Relaxed structures: Im-3m Mo(100) on Pa-3 PdAs2(100)

4 cells of Mo(100) on 1 of PdAs2(100), with [010] along [010]; the film is strained by −4.6% and −4.6% in the plane and +2.6% along its normal. The learned potential PET-MAD placed the film on the substrate, for up to three pairs of terminations. DFT then relaxed up to 6 Å on each side of the interface, with the rest of the substrate held and the rest of the film rigid, and the same atoms of each slab alone.

The strained slab of Im-3m Mo(100) alone (Mo32), relaxed in r2SCAN+rVV10:
32
Lattice="6.01 0 0 0 6.01 0 0 0 25.6" pbc="T T F"
Mo 4.438 1.782 7.168
Mo 1.145 2.148 7.168
Mo 4.15 4.789 7.168
Mo 1.434 5.152 7.168
Mo 2.818 0.472 8.705
Mo 5.823 0.453 8.705
Mo 2.766 3.458 8.705
Mo 5.771 3.478 8.704
Mo 1.286 1.974 10.371
Mo 4.297 1.956 10.371
Mo 1.292 4.979 10.371
Mo 4.291 4.961 10.371
Mo 2.796 0.463 11.955
Mo 5.801 0.463 11.955
Mo 2.787 3.468 11.955
Mo 5.792 3.468 11.955
Mo 1.289 1.965 13.626
Mo 4.294 1.965 13.626
Mo 1.289 4.97 13.626
Mo 4.294 4.97 13.626
Mo 2.792 0.463 15.226
Mo 5.797 0.463 15.226
Mo 2.792 3.468 15.226
Mo 5.797 3.468 15.226
Mo 1.292 1.965 16.912
Mo 4.297 1.965 16.912
Mo 1.292 4.97 16.912
Mo 4.297 4.97 16.912
Mo 2.801 0.461 18.389
Mo 5.806 0.461 18.389
Mo 2.801 3.466 18.389
Mo 5.806 3.466 18.389
